Relaxed structures from a DFT study of an O vacancy near the interface of amorphous SiO2 on amorphous InGaZnO4

They can include metastable forms and reference structures, such as a clean host or a free molecule. Learned potentials proposed many of the starting structures, and made any amorphous part.

A periodic cell (Ga40In40O299Si70Zn40), relaxed in HSE06:
489
Lattice="11 11 0 -11 11 0 0 0 26.3236" pbc="T T T"
O -6.239 10.323 0.008
O 4.757 10.328 0.008
Si -1.692 10.084 0.091
Si 9.307 10.086 0.083
O -3.382 9.972 0.171
O 7.618 9.973 0.175
O -1.25 11.556 0.401
O 9.746 11.56 0.384
O -4.288 12.902 0.409
O 6.711 12.91 0.412
O 1.555 7.504 0.523
O 1.558 18.499 0.52
Zn -2.16 2.161 0.598
Zn 0.433 5.817 0.591
Zn -2.159 13.159 0.592
O -6.354 14.771 0.555
O 4.637 14.772 0.563
Zn 0.437 16.811 0.584
O 2.175 2.505 0.726
Ga -4.727 11.163 0.715
Ga 6.271 11.168 0.705
O 2.158 13.512 0.71
O -8.861 10.456 0.814
O 2.135 10.464 0.806
In -5.609 5.81 0.915
In 5.397 5.806 0.915
O -1.474 6.064 0.994
O -1.467 17.056 0.991
O -4.355 7.465 1.117
O 6.661 7.456 1.112
O -1.009 9.054 1.169
O -1 20.061 1.159
In -2.388 7.612 1.882
Ga 0.925 8.732 1.915
In -2.367 18.613 1.873
Ga 0.938 19.734 1.915
Zn 3.002 3.882 1.976
Zn 2.995 14.888 1.965
O -1.943 3.241 2.179
O 1.056 4.746 2.19
In -9.088 12.014 2.2
In 1.898 12.021 2.187
O -1.95 14.225 2.183
O 1.048 15.745 2.189
O -4.952 10.786 2.475
O 6.044 10.798 2.467
O 4.318 5.422 2.672
Zn -6.382 9.394 2.741
Zn 4.604 9.408 2.71
O 4.322 16.425 2.676
O -8.28 8.476 2.847
O 2.714 8.482 2.84
Ga -0.303 3.619 2.863
Ga -0.317 14.624 2.867
O -0.023 7.499 3.097
O -10.249 10.266 3.123
O 0.743 10.27 3.114
O -0.028 18.501 3.088
O -5.013 13.852 3.18
O 5.997 13.866 3.187
O 0.441 2.013 3.301
O 3.506 10.953 3.34
O 0.446 13.025 3.315
O -7.488 10.947 3.353
O -7.872 13.54 3.439
O 3.124 13.545 3.418
Zn -3.144 13.517 3.489
Zn 7.86 13.524 3.473
O 8.172 8.578 3.643
Zn 3.664 7.011 3.746
O -2.829 8.568 3.658
Zn 7.419 10.333 3.833
Ga -5.453 15.521 3.795
Ga 5.558 15.535 3.799
Zn 3.661 18.003 3.76
O -3.975 5.635 3.92
Zn 0.812 5.918 3.898
Zn -3.589 10.315 3.856
O -3.99 16.623 3.927
Zn 0.801 16.918 3.899
In -5.96 12.213 4.008
In 5.029 12.227 3.99
O 5.141 8.238 4.246
Ga -8.761 9.863 4.166
Ga 2.234 9.87 4.156
O -2.442 11.847 4.242
O 8.562 11.867 4.233
O -5.86 8.222 4.277
O -0.63 4.54 4.495
O -0.654 15.547 4.495
In -0.364 11.631 4.647
In -0.357 0.636 4.652
Zn 6.851 7.426 4.817
In -1.04 8.186 4.782
In -1.044 19.183 4.778
O 2.423 6.165 4.947
Zn -4.157 7.415 4.863
O 2.412 17.153 4.945
Ga 2.542 13.226 5.148
O 6.173 10.928 5.246
Ga -8.431 13.214 5.175
O -4.843 10.899 5.263
In -2.567 4.974 5.366
O -9.253 11.573 5.395
O 1.739 11.574 5.377
In -2.608 15.964 5.4
O -6.243 15.6 5.459
O 4.77 15.617 5.464
O -3.693 14.162 5.556
O 7.316 14.206 5.58
O -8.374 9.026 5.718
O 2.623 9.028 5.709
O -0.421 9.853 5.727
O -0.451 20.86 5.719
O -2.404 6.981 5.829
O -2.411 17.979 5.82
Zn 5.069 9.361 5.929
O -6.724 12.913 5.903
O 4.245 12.916 5.866
Zn -5.939 9.328 5.981
O 0.189 7.032 6.12
O 0.187 18.044 6.119
O 1.868 3.577 6.234
O 1.862 14.581 6.237
O -0.889 1.883 6.302
Zn -0.12 3.673 6.336
Ga 3.141 4.983 6.288
In 7.934 12.285 6.346
O -0.88 12.88 6.301
Zn -0.13 14.68 6.314
Ga 3.147 15.991 6.292
In -3.057 12.27 6.363
Ga 1.895 7.541 6.518
Ga 1.892 18.544 6.534
Ga -5.365 14.505 6.716
Ga 5.671 14.577 6.738
O 6.248 8.007 6.919
O -4.765 7.968 6.97
In 1.98 10.51 7.235
O -1.543 4.809 7.286
In -8.994 10.506 7.258
O -1.537 15.812 7.287
O -2.809 10.519 7.429
O 8.186 10.549 7.444
O 2.963 6.368 7.466
Ga -0.981 6.642 7.523
O 4.25 10.221 7.498
O 2.981 17.384 7.462
Ga -0.981 17.65 7.522
Zn -0.951 9.837 7.604
O -6.753 10.167 7.562
Ga 4.489 12.051 7.594
O -4.856 12.851 7.601
O 6.136 12.887 7.575
O -4.37 15.9 7.597
Zn -0.949 20.848 7.601
O -4.396 4.945 7.688
Ga -6.484 11.986 7.655
Ga -3.466 8.869 7.892
Ga 7.531 8.894 7.883
O -7.003 14.907 7.913
O 3.993 14.897 7.899
O 2.728 12.288 8.142
Zn 5.773 6.609 8.237
O 1.603 8.643 8.194
O -8.248 12.289 8.151
O 1.601 19.645 8.199
Zn -0.636 1.672 8.332
O -1.779 8.14 8.268
Zn -0.63 12.677 8.332
O -1.792 19.152 8.26
Zn -5.28 6.653 8.415
O -10.676 11.004 8.448
O -2.507 13.243 8.432
O 8.487 13.251 8.44
Ga 2.403 3.029 8.49
O 0.318 10.999 8.452
Ga 2.39 14.038 8.468
Ga -3.022 4.053 8.6
Ga -3.023 15.04 8.599
O 0.568 3.273 8.727
O 0.563 14.277 8.747
O 0.359 6.179 8.815
O 0.362 17.196 8.808
O 4.358 7.712 9.346
In 2.276 6.982 9.403
Ga -4.188 12.527 9.417
Ga 6.802 12.527 9.388
In 2.301 17.99 9.418
O -6.64 7.655 9.512
O -4.154 9.152 9.592
O 6.815 9.188 9.575
In 4.724 9.718 9.57
O -5.968 11.737 9.647
O 5.018 11.789 9.629
Ga -0.202 4.676 9.676
In -6.254 9.64 9.709
Ga -0.207 15.7 9.668
Zn -6.168 15.076 9.841
Zn 4.824 15.088 9.828
O -2.033 4.883 9.938
O 6.629 14.337 9.928
O -4.373 14.352 9.908
O -2.036 15.884 9.931
Zn 0.941 9.668 10.01
Zn 0.951 20.676 10.003
O -4.588 17.25 10.247
O 3.111 14.019 10.259
O -7.884 14.06 10.284
O -4.679 6.169 10.444
O 3.513 16.566 10.571
O 3.633 5.622 10.654
O 2.896 10.119 10.704
O -8.112 10.166 10.764
O 10.295 10.344 10.833
O -3.318 11.758 10.828
O 7.663 11.752 10.819
In 8.327 9.727 10.882
In -2.666 9.751 10.889
O -0.692 10.363 10.852
Ga 4.904 6.948 10.985
In 3.132 12.119 11.012
O 1.425 7.981 11.125
In -7.732 12.163 11.079
O 1.407 19.017 11.118
Ga -3.052 5.824 11.228
Ga -3.062 16.821 11.208
O 0.594 4.964 11.318
Ga -6.203 6.744 11.329
O 0.548 15.97 11.336
O -1.189 2.506 11.457
O -1.297 13.517 11.497
Zn 2.386 15.297 11.533
Zn 2.451 4.351 11.587
O -1.974 7.222 11.695
O -2.002 18.231 11.693
Ga -0.395 0.878 11.842
In 7.778 13.664 11.819
Ga -0.445 11.912 11.869
In -3.349 13.669 11.919
O 1.315 1.53 11.993
O 1.269 12.579 11.996
O 4.772 8.407 12.096
O -6.241 8.488 12.083
O -5.398 13.27 12.152
In 0.132 6.868 12.344
O 5.753 13.483 12.349
In 0.145 17.897 12.361
O -3.646 15.671 12.525
O -3.396 4.626 12.582
Zn -0.423 14.825 12.624
Zn -0.289 3.784 12.65
In -8.288 8.936 12.749
In 2.727 8.801 12.774
O -3.41 9.47 12.796
O 7.571 9.459 12.792
O 3.62 12.146 13.062
O 4.582 16.71 13.078
O -7.384 12.027 13.168
O 2.329 6.718 13.351
O -1.033 11.002 13.429
O 9.927 11.009 13.401
O 2.204 17.86 13.399
O 2.327 4.062 13.508
Zn -2.469 7.893 13.521
Ga -5.229 9.191 13.547
Ga 5.78 9.175 13.545
Si -5.852 12.512 13.523
Si 5.138 12.531 13.534
O 2.476 15.174 13.464
Zn -2.481 18.872 13.532
O -0.793 16.477 13.648
O -0.686 5.444 13.671
O -0.567 8.337 13.712
O -5.031 11.107 13.732
O 5.931 11.111 13.663
Zn 7.914 11.18 13.733
O -0.585 19.365 13.712
O 1.408 10.05 13.76
O -9.632 10.142 13.794
Zn -3.058 11.16 13.8
In -5.445 15.495 13.807
In 5.973 15.217 13.891
Si 3.137 16.627 13.905
In 1.881 1.888 14.034
Si 3.098 5.439 14.02
O -2.727 13.054 14
In 1.929 13.075 13.999
O 8.226 13.069 14.008
O -0.137 2.595 14.17
Si -0.13 9.83 14.154
O -0.112 13.681 14.161
Si -0.169 20.859 14.16
O -4.295 7.783 14.433
O 6.69 7.765 14.434
O -6.906 9.196 14.536
O 4.106 9.181 14.518
O -5.758 13.602 14.665
O 5.137 13.532 14.773
Si -1.536 2.507 14.983
Si -1.51 13.525 14.98
Si -1.204 5.411 15.199
Si -1.24 16.423 15.203
O -2.305 6.606 15.403
O -1.894 3.992 15.527
O -4.626 5.309 15.511
O -4.641 16.296 15.489
O 3.444 16.633 15.491
O -2.328 17.619 15.451
O 3.222 5.615 15.624
Si -3.948 6.719 15.626
O -1.887 14.992 15.556
Si -3.977 17.7 15.642
O -0.622 9.984 15.712
O -0.65 21.01 15.715
O -8.878 12.938 16.002
O 2.13 12.962 15.965
Si 4.069 9.648 16.087
Si -6.923 9.658 16.103
O 0.058 16.658 16.123
O -1.309 1.52 16.237
O 0.054 5.628 16.173
O -1.247 12.511 16.207
O -5.617 10.582 16.31
O 5.383 10.56 16.291
O 2.758 10.469 16.518
O 7.888 10.732 16.501
O -3.094 10.765 16.47
O -8.241 10.453 16.562
Si -1.481 10.978 16.651
Si 9.49 10.981 16.674
Si 3.615 16.107 17.018
Si 3.53 5.074 17.122
O -4.287 7.364 17.065
O 6.66 7.35 17.075
O -6.723 8.413 17.096
O 4.235 8.403 17.085
Si 2.482 11.958 17.137
O -6.652 14.704 17.091
O 4.392 14.714 17.069
Si -8.521 11.941 17.181
Si -4.478 11.177 17.257
Si 6.503 11.161 17.262
O -4.697 12.772 17.417
O 6.306 12.759 17.406
O 2.115 15.964 17.632
Si 0.592 16.5 17.625
Si 0.545 5.48 17.689
O 2.054 4.904 17.79
Si -5.684 7.464 17.879
Si 5.264 7.454 17.887
Si 4.956 13.501 17.943
O 4.44 6.077 18.015
O -7.208 12.375 18.044
O 3.79 12.386 18.009
Si -6.051 13.5 17.961
O 4.501 17.081 17.969
O -1.068 10.736 18.182
O 9.926 10.733 18.198
O 1.278 11.888 18.211
O 0.516 6.979 18.31
O -9.723 11.877 18.257
O 0.552 17.986 18.274
O -0.472 4.533 18.52
O -0.385 15.528 18.482
O -4.506 10.517 18.735
O 6.448 10.518 18.743
Si -0.07 11.685 19.04
Si -0.082 0.677 19.069
O -0.916 2.041 19.299
O -5.226 8.057 19.325
O 5.724 8.058 19.328
O -0.901 13.053 19.267
O -5.669 14.077 19.431
O 5.339 14.064 19.419
O 2.562 8.099 19.605
O 2.591 19.094 19.585
Si 1.119 7.374 19.739
Si -0.649 14.56 19.747
Si 1.148 18.368 19.709
Si -0.681 3.551 19.781
Si -5.119 9.585 19.893
Si 5.847 9.581 19.902
O -6.652 9.933 20.302
O 4.321 9.939 20.325
O 3.108 4.001 20.481
O 0.139 8.393 20.518
O -10.748 11.01 20.491
O 0.278 11.023 20.461
O 3.118 14.989 20.457
O 0.166 19.379 20.498
O 1.322 6.028 20.596
O 1.347 17.015 20.554
O 0.636 3.518 20.702
O -1.917 4.067 20.709
O 0.651 14.509 20.693
Si -6.31 14.832 20.687
Si 4.7 14.823 20.673
O -1.89 15.081 20.67
Si -7.668 8.807 20.84
O 5.261 5.339 20.877
Si 3.308 8.808 20.86
O 5.267 16.331 20.869
Si 1.754 4.574 21.115
Si 1.77 15.568 21.096
Si 0.598 9.719 21.338
O -4.28 9.769 21.251
O 6.703 9.756 21.25
Si 0.613 20.697 21.338
O -6.95 7.639 21.718
O 4.028 7.639 21.734
O -8.811 9.566 21.693
O 2.167 9.566 21.716
O -6.04 13.988 22.034
O 4.964 13.981 22.024
Si -5.989 6.388 22.06
Si 4.998 6.393 22.07
Si -2.191 3.951 22.295
Si -2.187 14.951 22.253
O -4.528 6.943 22.421
O 6.454 6.958 22.43
O -3.46 14.008 22.519
O 7.531 14.022 22.571
O 1.893 4.726 22.711
O -0.181 9.82 22.726
O 1.906 15.733 22.69
O -0.154 20.765 22.736
O -2.109 8.034 22.837
Si -4.251 10.354 22.775
Si 6.763 10.35 22.769
O -2.111 19.02 22.827
O -4.93 11.817 22.884
O 6.084 11.813 22.879
O -0.853 3.42 23.021
O -2.463 5.406 23.007
Si -4.888 13.414 22.998
Si 6.101 13.409 23.008
O -0.856 14.426 23
O -2.484 16.398 22.967
O -2.673 10.597 23.093
O 8.349 10.588 23.054
Si -3.15 6.873 23.213
Si -3.157 17.863 23.201
O 4.352 5.56 23.328
O 4.36 16.562 23.321
Si 9.431 9.449 23.395
Si -1.575 9.466 23.407
O -4.907 9.348 23.83
O 6.119 9.356 23.841
Si 2.907 5.065 23.903
Si 2.91 16.069 23.89
O -5.21 13.884 24.517
O 5.752 13.864 24.526
Si -0.441 3.46 24.589
Si -0.446 14.458 24.569
O 2.366 6.351 24.742
O 2.362 17.354 24.727
O 0.725 2.376 24.845
O 2.961 3.701 24.79
O -3.422 6.916 24.82
O 0.723 13.376 24.818
O 2.956 14.707 24.78
O -3.417 17.899 24.811
O -1.32 9.407 24.991
O -1.337 20.401 24.983
O -8.174 9.095 25.074
O 2.828 9.095 25.075
O -8.03 11.93 25.106
O 2.969 11.933 25.097
O -0.116 4.952 25.177
O -0.122 15.949 25.164
O -1.872 3.2 25.342
O -1.873 14.191 25.328
Si 2.24 2.375 25.431
Si 2.233 13.378 25.417
In -2.308 5.281 25.649
In 6.2 8.445 25.626
In -4.813 8.454 25.625
In -2.303 16.275 25.647
Si 2.753 7.59 25.713
Si 2.751 18.588 25.705
Si -7.843 10.49 25.881
Si 3.155 10.494 25.875
Si -5.051 14.219 26.089
Si 5.936 14.22 26.089
O -6.696 7.29 26.18
O 4.307 7.296 26.191
O -4.142 4.563 26.299
O -4.126 15.556 26.319
